Relaxed structures from a DFT study of interstitial H near the interface of SiO2 on the polar faces of 4H-SiC

They can include metastable forms and reference structures, such as a clean host or a free molecule. Learned potentials proposed many of the starting structures, and made any amorphous part.

A periodic cell (C91H9O63Si120, charge +1), relaxed in r2SCAN:
283
Lattice="11.0972 0 0 -0.4268 11.089 0 -0.8096 0.6209 25.9901" pbc="T T T"
C 4.054 4.628 0.487
C 4.926 1.629 0.635
C 3.164 7.62 0.61
C 7.957 1.033 0.724
C 1.88 2.376 0.747
C 0.961 5.294 0.706
C 6.152 6.857 0.686
C 8.27 9.02 0.691
C 2.313 10.555 0.745
C 10.845 0.106 0.751
C 10.008 3.044 0.774
C 7.031 3.879 0.758
C 9.177 6.06 0.804
C 0.177 8.284 0.792
C 5.298 9.811 0.772
Si 2.741 5.845 1.13
Si 3.62 2.892 1.214
Si 6.591 2.166 1.33
Si 5.736 5.118 1.26
Si 7.847 7.316 1.337
Si 4.87 8.08 1.306
Si 1.89 8.814 1.323
Si 7.029 10.315 1.252
Si 4.027 11.039 1.345
Si 1.453 0.655 1.363
Si 0.599 3.572 1.366
Si 8.734 4.309 1.373
Si -0.232 6.58 1.419
Si 9.977 9.494 1.362
Si 9.629 1.358 1.481
C 2.726 5.832 3.094
C 1.463 0.663 3.249
C 6.592 2.143 3.223
C 3.614 2.891 3.151
C 5.723 5.096 3.171
C 7.866 7.313 3.23
C 4.866 8.06 3.205
C 1.899 8.802 3.221
C 9.993 9.515 3.249
C 7.028 10.305 3.182
C 4.03 11.03 3.232
C 9.598 1.382 3.32
C 0.614 3.604 3.252
C 8.73 4.35 3.252
C -0.228 6.568 3.278
Si 4.418 6.311 3.719
Si 6.167 0.423 3.849
Si 3.177 1.173 3.843
Si 5.305 3.371 3.822
Si 2.334 4.117 3.802
Si 7.434 5.584 3.837
Si 1.488 7.071 3.832
Si 6.585 8.571 3.817
Si 3.597 9.304 3.844
Si 0.206 1.891 3.909
Si 8.296 2.625 3.879
Si 10.441 4.84 3.879
Si 9.576 7.801 3.877
Si 0.61 10.024 3.868
Si 8.722 10.746 3.887
H 5.462 6.83 5.518
C 6.168 0.409 5.747
C 5.312 3.346 5.732
C 2.364 4.146 5.724
C 7.432 5.585 5.742
C 4.493 6.31 5.673
C 1.505 7.079 5.737
C 6.575 8.564 5.74
C 3.175 1.177 5.751
C 0.205 1.903 5.787
C 8.298 2.628 5.763
C 10.445 4.85 5.762
C 9.581 7.805 5.764
C 3.584 9.325 5.751
C 0.612 10.031 5.767
C 8.723 10.754 5.772
Si 1.475 0.67 6.404
Si 9.582 1.397 6.386
Si 6.595 2.12 6.379
Si 3.609 2.888 6.388
Si 0.643 3.634 6.38
Si 8.735 4.354 6.372
Si 5.762 5.014 6.39
Si 2.741 5.855 6.399
Si -0.218 6.576 6.371
Si 7.87 7.321 6.374
Si 4.863 8.216 6.449
Si 1.888 8.808 6.394
Si 10.005 9.532 6.4
Si 7.022 10.289 6.4
Si 4.03 11.052 6.394
C 8.733 4.359 8.248
C 5.726 5.107 8.249
C -0.21 6.586 8.245
C 7.862 7.333 8.242
C 1.478 0.673 8.291
C 9.579 1.395 8.257
C 6.583 2.126 8.261
C 3.613 2.888 8.285
C 0.649 3.634 8.256
C 2.772 5.852 8.276
C 4.881 8.073 8.289
C 1.904 8.803 8.281
C 10.009 9.538 8.282
C 7.015 10.283 8.289
C 4.033 11.027 8.288
Si 9.165 6.114 8.837
Si 7.879 0.922 8.927
Si 1.909 2.403 8.933
Si 10.043 3.109 8.858
Si 7.002 3.852 8.853
Si 4.033 4.605 8.932
Si 1.051 5.35 8.917
Si 6.171 6.83 8.9
Si 3.176 7.576 8.938
Si 0.193 8.306 8.912
Si 8.298 9.05 8.915
Si 5.312 9.807 8.947
Si 2.328 10.53 8.926
Si -0.665 11.269 8.917
Si 4.884 1.658 8.951
C 10.052 3.099 10.717
C 6.986 3.851 10.697
C 9.163 6.123 10.682
C 7.879 0.927 10.834
C 1.908 2.413 10.835
C 4.037 4.614 10.831
C 1.054 5.348 10.823
C 6.164 6.833 10.79
C 3.191 7.573 10.832
C 0.192 8.3 10.798
C 8.295 9.049 10.805
C 5.309 9.79 10.838
C 2.326 10.528 10.81
C -0.669 11.278 10.806
C 4.88 1.655 10.874
Si 8.734 4.358 11.119
Si 1.471 0.68 11.424
Si 5.771 5.095 11.406
Si -0.257 6.566 11.413
Si 7.883 7.303 11.405
Si 1.893 8.806 11.436
Si 10.013 9.548 11.413
Si 9.588 1.43 11.469
Si 6.606 2.166 11.469
Si 3.599 2.904 11.515
Si 0.604 3.626 11.47
Si 2.764 5.848 11.472
Si 4.901 8.064 11.481
Si 7.023 10.284 11.459
Si 4.019 11.004 11.496
C 8.738 4.342 12.841
C 1.476 0.682 13.277
C 5.814 5.084 13.282
C -0.286 6.538 13.311
C 7.899 7.274 13.297
C 1.876 8.801 13.306
C 10.015 9.563 13.279
C 7.02 10.284 13.342
C 9.584 1.457 13.443
C 6.619 2.18 13.397
C 0.564 3.63 13.419
C 2.782 5.863 13.373
C 4.918 8.058 13.418
C 4.018 10.984 13.412
C 3.582 2.925 13.473
Si 7.636 5.441 13.818
Si 8.355 2.883 13.902
Si 10.195 4.797 13.87
Si 4.553 6.302 13.942
Si 1.419 7.077 13.915
Si 9.595 7.82 13.867
Si 0.616 10.05 13.904
Si 8.729 10.782 13.949
Si 6.167 0.431 13.982
Si 3.162 1.151 13.979
Si 0.226 1.878 14.009
Si 5.347 3.416 13.98
Si 6.662 8.531 13.983
Si 2.245 4.199 14.059
Si 3.554 9.219 14.05
C 8.718 4.412 15.167
H 1.256 7.151 15.361
O 9.536 7.953 15.496
O 0.669 10.22 15.548
O 6.048 0.433 15.595
O 2.958 1.032 15.608
O 5.509 3.628 15.609
O 4.791 6.165 15.568
O 6.988 8.569 15.613
O 8.733 10.525 15.579
O 0.432 1.668 15.667
O 1.987 4.484 15.672
O 3.323 8.941 15.663
Si 1.532 0.552 16.242
Si 8.485 9.015 16.154
H 8.698 4.452 16.253
Si 5.182 4.915 16.541
H 10.401 1.762 17.116
Si 2.391 5.132 17.114
O 2.436 6.748 17.106
Si 3.076 8.244 17.128
Si 6.217 0.745 17.159
O 7.443 1.785 17.313
O 3.873 4.566 17.421
O 6.272 5.283 17.669
O 8.754 8.965 17.719
O 4.88 1.449 17.761
O 4.54 8.175 17.793
O 1.223 11.511 17.84
O 6.081 10.401 17.872
O 10.006 1.523 17.966
O 2.087 9.109 18.073
O 1.49 4.574 18.335
Si 8.596 2.154 18.387
O 8.719 3.776 18.514
Si 5.576 9.063 18.644
O 8.948 6.483 18.699
Si 8.388 7.986 18.95
Si 1.473 10.327 18.95
O 6.776 8.062 19.054
Si 4.553 2.213 19.159
O 2.99 2.598 19.288
Si 5.882 5.038 19.267
O 5.488 3.482 19.421
Si 8.701 5.078 19.483
O 0.055 10.018 19.649
Si 1.876 3.695 19.659
H 4.83 5.932 19.741
O 8.139 1.456 19.777
O 4.846 9.552 19.985
O 7.23 5.23 20.144
O 0.523 2.987 20.204
O 2.497 10.667 20.181
O 4.963 1.162 20.309
O 9.043 8.584 20.287
O 9.804 4.869 20.64
Si 4.051 10.761 20.677
Si 10.083 9.698 20.817
O 2.425 4.652 20.879
Si 8.658 1.169 21.275
Si -0.524 3.6 21.293
O 9.244 10.991 21.309
O 9.509 2.479 21.73
O 1.042 6.705 21.748
O -0.235 9.04 22.079
O 7.345 0.928 22.216
Si 1.638 5.252 22.168
O 4.513 10.656 22.231
O 0.398 4.223 22.499
Si 0.183 7.644 22.747
Si 5.617 11.516 23.063
O 9.953 6.803 23.194
O 2.522 5.518 23.503
O 5.218 1.563 23.834
O 1.129 7.915 24.045
O 8.815 4.461 24.094
O 4.103 3.697 24.211
O 9.766 2.033 24.312
O 5.079 5.984 24.303
O 3.931 8.177 24.258
O 6.677 8.24 24.268
O 2.387 10.115 24.323
O 8.705 10.371 24.326
O 6.153 10.649 24.31
O -0.006 11.23 24.324
O 2.611 1.585 24.359
Si 9.578 5.878 24.455
Si 3.673 5.173 24.585
Si 4.068 2.201 24.736
Si 2.434 8.558 24.745
Si 5.318 7.509 24.801
Si 7.312 9.665 24.822
Si 1.494 11.316 24.887
Si 9.628 11.623 24.872
Si 8.793 3.119 25.032
O 7.444 2.132 25.319
O -0.108 5.651 25.272
O 8.545 6.768 25.349
H 0.988 3.008 25.641
H 6.258 4.483 25.654
H -0.652 8.858 25.686
H 4.457 10.445 25.669

A periodic cell (C91H9O63Si120, net moment 1 μB), relaxed in r2SCAN:
283
Lattice="11.0972 0 0 -0.4268 11.089 0 -0.8096 0.6209 25.9901" pbc="T T T"
C 4.058 4.614 0.481
C 4.93 1.616 0.631
C 3.168 7.606 0.614
C 7.96 1.017 0.718
C 1.883 2.362 0.745
C 7.04 3.864 0.739
C 0.964 5.28 0.698
C 6.156 6.843 0.684
C 8.275 9.008 0.689
C 2.317 10.542 0.745
C 10.849 0.093 0.75
C 10.011 3.031 0.767
C 9.18 6.048 0.798
C 0.181 8.272 0.79
C 5.301 9.792 0.779
Si 2.742 5.828 1.135
Si 3.624 2.879 1.217
Si 6.598 2.155 1.323
Si 5.745 5.1 1.254
Si 7.851 7.303 1.337
Si 4.874 8.06 1.328
Si 1.894 8.8 1.329
Si 7.033 10.3 1.26
Si 1.458 0.642 1.368
Si 0.601 3.559 1.364
Si 8.736 4.297 1.37
Si -0.228 6.566 1.417
Si 9.981 9.482 1.366
Si 4.032 11.025 1.35
Si 9.631 1.346 1.48
C 3.618 2.878 3.147
C 5.738 5.072 3.146
C 2.728 5.81 3.078
C 1.467 0.651 3.25
C 6.598 2.132 3.209
C 0.609 3.588 3.244
C 8.733 4.34 3.245
C 7.873 7.302 3.221
C 4.871 8.031 3.226
C 1.905 8.788 3.22
C 9.998 9.505 3.25
C 7.031 10.291 3.181
C 4.036 11.017 3.23
C 9.598 1.371 3.316
C -0.224 6.556 3.273
Si 4.431 6.265 3.744
Si 6.174 0.417 3.845
Si 3.184 1.161 3.849
Si 5.313 3.359 3.82
Si 2.328 4.099 3.801
Si 7.433 5.577 3.834
Si 1.496 7.053 3.831
Si 6.588 8.551 3.827
Si 0.206 1.877 3.909
Si 8.298 2.618 3.876
Si 10.441 4.829 3.877
Si 9.579 7.789 3.878
Si 3.607 9.287 3.856
Si 0.618 10.01 3.872
Si 8.724 10.737 3.893
C 4.391 6.097 5.614
C 6.181 0.428 5.734
C 5.318 3.342 5.728
C 2.316 4.094 5.718
C 7.434 5.588 5.731
C 1.499 7.064 5.733
C 6.645 8.582 5.718
C 3.573 9.346 5.742
C 3.178 1.179 5.753
C 0.198 1.886 5.785
C 8.301 2.629 5.761
C 10.441 4.843 5.759
C 9.584 7.799 5.763
C 0.622 10.019 5.769
C 8.736 10.762 5.775
H 4.643 7.122 5.872
Si 5.742 5.052 6.349
Si 1.482 0.662 6.399
Si 9.583 1.395 6.383
Si 6.594 2.129 6.372
Si 3.607 2.887 6.377
Si 0.628 3.611 6.374
Si 8.728 4.358 6.366
Si 2.722 5.798 6.37
Si -0.216 6.574 6.365
Si 7.866 7.317 6.362
Si 1.907 8.79 6.389
Si 10.01 9.529 6.396
Si 7.026 10.307 6.411
Si 4.049 11.057 6.403
Si 5.039 8.666 6.614
C 8.733 4.365 8.246
C 5.727 5.117 8.233
C -0.21 6.587 8.244
C 7.863 7.34 8.239
C 1.479 0.675 8.291
C 9.583 1.402 8.258
C 6.586 2.134 8.261
C 3.613 2.898 8.281
C 0.645 3.633 8.255
C 2.761 5.848 8.269
C 4.893 8.08 8.346
C 1.913 8.804 8.28
C 10.017 9.539 8.282
C 7.04 10.301 8.309
C 4.028 11.05 8.306
Si 6.996 3.865 8.84
Si 9.165 6.121 8.83
Si 7.887 0.934 8.93
Si 4.882 1.672 8.95
Si 1.912 2.407 8.924
Si 10.042 3.115 8.854
Si 4.035 4.618 8.915
Si 1.054 5.351 8.91
Si 6.172 6.832 8.896
Si 3.185 7.57 8.923
Si 0.202 8.307 8.904
Si 8.305 9.057 8.915
Si 5.323 9.83 8.947
Si 2.333 10.536 8.925
Si -0.662 11.273 8.911
C 10.054 3.106 10.717
C 6.987 3.861 10.693
C 9.165 6.129 10.68
C 7.883 0.938 10.84
C 1.91 2.418 10.834
C 4.04 4.622 10.826
C 1.055 5.352 10.822
C 6.171 6.838 10.794
C 3.193 7.577 10.829
C 0.196 8.305 10.796
C 8.298 9.054 10.81
C 2.329 10.533 10.814
C -0.666 11.284 10.806
C 4.883 1.667 10.879
C 5.316 9.809 10.852
Si 8.735 4.365 11.114
Si 1.474 0.685 11.42
Si 5.773 5.103 11.401
Si -0.254 6.571 11.406
Si 7.885 7.308 11.402
Si 1.898 8.809 11.431
Si 10.017 9.552 11.409
Si 9.591 1.437 11.465
Si 6.609 2.178 11.465
Si 3.603 2.914 11.508
Si 0.607 3.631 11.463
Si 2.767 5.854 11.464
Si 4.905 8.075 11.471
Si 7.026 10.294 11.46
Si 4.024 11.014 11.496
C 8.739 4.349 12.838
C 1.479 0.688 13.279
C 5.816 5.09 13.283
C -0.283 6.544 13.309
C 7.903 7.28 13.3
C 1.88 8.806 13.306
C 10.02 9.569 13.28
C 7.026 10.291 13.348
C 9.588 1.463 13.445
C 6.622 2.187 13.399
C 0.567 3.636 13.419
C 2.785 5.869 13.371
C 4.921 8.065 13.419
C 4.019 10.993 13.417
C 3.584 2.932 13.473
Si 7.638 5.448 13.815
Si 8.358 2.889 13.899
Si 10.197 4.803 13.865
Si 4.555 6.309 13.937
Si 1.422 7.083 13.91
Si 9.599 7.825 13.864
Si 0.621 10.056 13.901
Si 8.734 10.789 13.949
Si 6.17 0.438 13.98
Si 3.164 1.159 13.978
Si 0.228 1.885 14.007
Si 5.348 3.422 13.977
Si 6.665 8.537 13.98
Si 3.558 9.226 14.046
Si 2.248 4.205 14.053
C 8.722 4.417 15.164
H 1.26 7.155 15.357
O 9.542 7.957 15.497
O 0.675 10.224 15.548
O 6.052 0.438 15.595
O 2.958 1.043 15.611
O 5.508 3.632 15.611
O 4.788 6.171 15.569
O 6.992 8.574 15.615
O 8.741 10.531 15.583
O 0.43 1.672 15.67
O 1.993 4.487 15.671
O 3.326 8.948 15.664
Si 8.49 9.019 16.149
Si 1.533 0.557 16.238
H 8.704 4.458 16.25
Si 5.182 4.921 16.538
H 10.398 1.758 17.104
Si 2.394 5.136 17.11
O 2.437 6.753 17.11
Si 3.078 8.248 17.122
Si 6.218 0.751 17.156
O 7.445 1.788 17.317
O 3.875 4.574 17.426
O 6.271 5.287 17.669
O 8.756 8.968 17.718
O 4.883 1.459 17.759
O 4.542 8.177 17.791
O 1.223 11.512 17.839
O 6.078 10.409 17.875
O 10.011 1.534 17.963
O 2.092 9.112 18.075
O 1.491 4.578 18.332
Si 8.6 2.156 18.389
O 8.714 3.778 18.522
Si 5.575 9.067 18.642
O 8.946 6.485 18.702
Si 8.388 7.99 18.948
Si 1.475 10.329 18.948
O 6.776 8.068 19.054
Si 4.552 2.217 19.157
O 2.988 2.599 19.285
Si 5.879 5.043 19.266
O 5.483 3.488 19.428
Si 8.698 5.081 19.487
O 0.058 10.015 19.65
Si 1.875 3.7 19.655
H 4.829 5.939 19.74
O 8.148 1.451 19.777
O 4.841 9.553 19.982
O 7.226 5.237 20.145
O 0.52 2.992 20.197
O 2.497 10.672 20.18
O 4.963 1.164 20.305
O 9.043 8.587 20.286
O 9.8 4.872 20.644
Si 4.051 10.764 20.678
Si 10.088 9.694 20.82
O 2.427 4.652 20.875
Si 8.662 1.166 21.277
Si -0.523 3.602 21.293
O 9.252 10.991 21.31
O 9.511 2.479 21.725
O 1.044 6.7 21.746
O -0.233 9.03 22.078
O 7.347 0.923 22.211
Si 1.644 5.25 22.169
O 4.515 10.657 22.227
O 0.404 4.219 22.495
Si 0.185 7.635 22.753
Si 5.621 11.512 23.067
O 9.954 6.791 23.189
O 2.529 5.514 23.499
O 5.221 1.562 23.83
O 1.133 7.905 24.046
O 8.822 4.443 24.082
O 4.094 3.685 24.2
O 9.775 2.018 24.305
O 5.08 5.973 24.297
O 3.932 8.164 24.254
O 6.675 8.233 24.263
O 2.389 10.101 24.323
O 8.705 10.362 24.321
O 6.156 10.638 24.304
O -0.002 11.215 24.323
O 2.616 1.566 24.352
Si 9.578 5.862 24.452
Si 3.676 5.162 24.59
Si 4.067 2.192 24.738
Si 5.319 7.498 24.805
Si 2.439 8.546 24.755
Si 7.314 9.655 24.826
Si 1.497 11.301 24.892
Si 9.632 11.61 24.876
Si 8.799 3.104 25.029
O 7.455 2.11 25.309
O -0.107 5.64 25.262
O 8.54 6.749 25.339
H 0.991 2.992 25.64
H 6.274 4.465 25.635
H -0.648 8.85 25.685
H 4.457 10.415 25.677

A periodic cell (C91H9O63Si120, charge -1), relaxed in r2SCAN:
283
Lattice="11.0972 0 0 -0.4268 11.089 0 -0.8096 0.6209 25.9901" pbc="T T T"
C 4.077 4.639 0.489
C 4.947 1.639 0.631
C 3.187 7.631 0.613
C 7.98 1.045 0.722
C 1.901 2.385 0.747
C 7.053 3.886 0.739
C 0.99 5.305 0.723
C 6.177 6.867 0.677
C 8.292 9.03 0.689
C 2.332 10.566 0.746
C 10.866 0.113 0.754
C 10.034 3.053 0.769
C 9.2 6.068 0.8
C 0.198 8.291 0.791
C 5.322 9.83 0.756
Si 3.641 2.901 1.224
Si 2.774 5.859 1.171
Si 6.613 2.178 1.333
Si 5.764 5.127 1.265
Si 7.871 7.323 1.343
Si 4.899 8.1 1.305
Si 1.91 8.823 1.333
Si 7.051 10.328 1.261
Si 1.474 0.666 1.376
Si 0.623 3.582 1.38
Si 8.751 4.317 1.37
Si -0.21 6.587 1.431
Si 10 9.501 1.375
Si 4.049 11.048 1.352
Si 9.65 1.37 1.489
C 3.636 2.901 3.144
C 2.783 5.852 3.129
C 6.608 2.154 3.219
C 0.636 3.615 3.25
C 8.747 4.352 3.233
C 5.761 5.106 3.152
C 7.894 7.322 3.222
C 4.906 8.094 3.176
C 1.92 8.81 3.215
C 7.053 10.321 3.177
C 4.049 11.04 3.228
C 1.481 0.674 3.254
C 9.618 1.393 3.32
C -0.205 6.571 3.277
C 10.015 9.522 3.253
Si 5.323 3.393 3.828
Si 2.361 4.129 3.821
Si 7.462 5.592 3.84
Si 4.51 6.358 3.766
Si 6.615 8.582 3.824
Si 6.184 0.433 3.852
Si 3.197 1.184 3.852
Si 0.224 1.905 3.932
Si 8.311 2.635 3.882
Si 10.45 4.841 3.882
Si 1.516 7.076 3.852
Si 9.6 7.802 3.898
Si 3.622 9.307 3.852
Si 0.634 10.03 3.879
Si 8.745 10.757 3.895
C 4.68 6.412 5.627
C 6.176 0.42 5.745
C 5.324 3.388 5.732
C 2.351 4.066 5.699
C 10.405 4.832 5.739
C 7.476 5.593 5.734
C 1.467 7.122 5.717
C 6.622 8.594 5.724
C 3.62 9.302 5.749
C 3.194 1.173 5.755
C 0.199 1.905 5.8
C 8.298 2.626 5.764
C 9.589 7.803 5.773
C 0.633 10.035 5.772
C 8.738 10.761 5.774
H 3.695 6.132 5.975
Si 1.479 0.68 6.401
Si 9.59 1.399 6.385
Si 6.59 2.139 6.372
Si 3.619 2.899 6.38
Si 0.63 3.681 6.424
Si 8.733 4.353 6.367
Si 5.783 5.107 6.351
Si -0.202 6.526 6.411
Si 7.88 7.333 6.356
Si 4.929 8.104 6.359
Si 1.915 8.795 6.386
Si 10.02 9.523 6.395
Si 7.035 10.291 6.389
Si 4.04 11.026 6.384
Si 2.075 5.639 6.657
C 5.725 5.111 8.236
C 7.845 7.335 8.238
C 1.478 0.662 8.295
C 9.563 1.386 8.262
C 6.575 2.126 8.26
C 3.605 2.887 8.287
C 0.616 3.574 8.305
C 8.725 4.355 8.255
C -0.265 6.609 8.288
C 4.882 8.068 8.256
C 1.901 8.79 8.282
C 10.006 9.542 8.284
C 7.01 10.281 8.285
C 4.031 11.02 8.285
C 2.768 5.844 8.371
Si 6.988 3.858 8.838
Si 9.138 6.122 8.844
Si 7.866 0.915 8.915
Si 4.874 1.653 8.936
Si 1.897 2.391 8.937
Si 10.025 3.09 8.871
Si 4.032 4.611 8.923
Si 1.011 5.333 8.864
Si 6.151 6.832 8.884
Si 3.187 7.564 8.92
Si 0.18 8.302 8.913
Si 8.293 9.045 8.902
Si 5.304 9.784 8.917
Si 2.325 10.516 8.914
Si -0.67 11.269 8.908
C 10.028 3.091 10.734
C 6.971 3.847 10.696
C 9.138 6.115 10.696
C 7.866 0.919 10.833
C 1.9 2.406 10.848
C 4.029 4.604 10.837
C 1.023 5.336 10.832
C 6.151 6.829 10.79
C 3.182 7.571 10.833
C 0.183 8.297 10.808
C 8.286 9.043 10.805
C 5.3 9.781 10.829
C 2.317 10.523 10.81
C -0.678 11.274 10.809
C 4.87 1.648 10.873
Si 8.716 4.352 11.121
Si 1.463 0.674 11.419
Si 5.757 5.091 11.398
Si 2.738 5.838 11.449
Si -0.271 6.554 11.406
Si 7.866 7.298 11.399
Si 1.886 8.798 11.429
Si 10.004 9.542 11.407
Si 7.01 10.276 11.445
Si 9.574 1.423 11.462
Si 6.594 2.162 11.455
Si 3.591 2.899 11.507
Si 0.589 3.625 11.463
Si 4.887 8.058 11.468
Si 4.012 10.996 11.48
C 8.723 4.338 12.847
C 1.465 0.673 13.283
C 5.803 5.08 13.285
C -0.301 6.534 13.32
C 7.885 7.272 13.303
C 1.866 8.795 13.31
C 10.003 9.558 13.283
C 7.009 10.277 13.34
C 9.571 1.45 13.449
C 6.607 2.175 13.396
C 0.551 3.622 13.431
C 2.769 5.856 13.369
C 4.906 8.053 13.419
C 4.009 10.978 13.409
C 3.572 2.917 13.478
Si 7.622 5.439 13.818
Si 8.342 2.877 13.9
Si 10.183 4.792 13.87
Si 4.537 6.296 13.931
Si 1.407 7.069 13.908
Si 9.582 7.814 13.865
Si 0.605 10.042 13.902
Si 8.716 10.778 13.943
Si 6.157 0.426 13.97
Si 3.153 1.145 13.972
Si 0.213 1.873 14.007
Si 5.335 3.41 13.973
Si 6.647 8.526 13.978
Si 3.545 9.215 14.04
Si 2.235 4.193 14.051
C 8.704 4.406 15.171
H 1.255 7.145 15.357
O 9.521 7.95 15.501
O 6.048 0.429 15.591
O 2.952 1.022 15.608
O 5.498 3.621 15.611
O 4.774 6.163 15.568
O 6.97 8.57 15.617
O 0.661 10.208 15.554
O 8.718 10.526 15.581
O 0.42 1.656 15.674
O 1.993 4.477 15.676
O 3.322 8.946 15.666
Si 8.47 9.014 16.145
Si 1.525 0.543 16.233
H 8.685 4.448 16.257
Si 5.176 4.914 16.53
Si 6.212 0.748 17.148
H 10.393 1.742 17.085
Si 2.394 5.132 17.108
O 2.436 6.749 17.117
Si 3.076 8.244 17.119
O 7.437 1.788 17.32
O 3.876 4.572 17.432
O 6.27 5.282 17.661
O 8.741 8.97 17.716
O 4.876 1.456 17.751
O 4.54 8.173 17.793
O 1.224 11.506 17.837
O 6.071 10.41 17.88
O 10.008 1.534 17.951
O 2.096 9.106 18.082
O 1.492 4.58 18.335
Si 8.6 2.156 18.381
O 8.718 3.778 18.52
Si 5.57 9.067 18.643
O 8.943 6.488 18.704
Si 8.384 7.994 18.947
Si 1.478 10.328 18.947
Si 4.552 2.215 19.149
O 6.771 8.069 19.061
O 2.988 2.599 19.287
Si 5.878 5.04 19.256
O 5.486 3.483 19.421
Si 8.698 5.081 19.485
O 0.059 10.015 19.645
Si 1.879 3.703 19.657
H 4.829 5.934 19.734
O 8.156 1.456 19.773
O 4.837 9.55 19.986
O 7.224 5.232 20.139
O 0.524 2.998 20.201
O 2.497 10.674 20.182
O 4.967 1.161 20.295
O 9.043 8.592 20.283
O 9.801 4.876 20.641
Si 4.052 10.766 20.679
Si 10.091 9.697 20.818
O 2.436 4.653 20.877
Si 8.668 1.173 21.275
Si -0.518 3.611 21.296
O 9.257 10.996 21.305
O 9.517 2.485 21.724
O 1.059 6.708 21.741
O -0.224 9.034 22.071
O 7.35 0.935 22.201
Si 1.657 5.258 22.172
O 4.523 10.669 22.227
O 0.412 4.23 22.492
Si 0.207 7.646 22.753
Si 5.628 11.527 23.068
O 9.98 6.801 23.193
O 2.541 5.522 23.499
O 5.231 1.58 23.823
O 1.161 7.925 24.033
O 8.859 4.463 24.086
O 4.113 3.707 24.205
O 9.79 2.035 24.305
O 5.089 5.997 24.289
O 3.952 8.19 24.252
O 6.693 8.254 24.257
O 2.401 10.122 24.322
O 8.722 10.384 24.319
O 6.176 10.657 24.298
O 0.014 11.238 24.322
O 2.633 1.587 24.35
Si 9.609 5.882 24.468
Si 3.689 5.183 24.6
Si 4.083 2.213 24.744
Si 5.338 7.519 24.805
Si 2.458 8.568 24.759
Si 7.333 9.675 24.83
Si 1.513 11.325 24.898
Si 9.649 11.629 24.884
Si 8.822 3.125 25.038
O 7.471 2.14 25.31
O -0.072 5.68 25.277
O 8.56 6.768 25.338
H 1.006 3.015 25.642
H 6.278 4.481 25.636
H -0.636 8.866 25.686
H 4.482 10.477 25.655
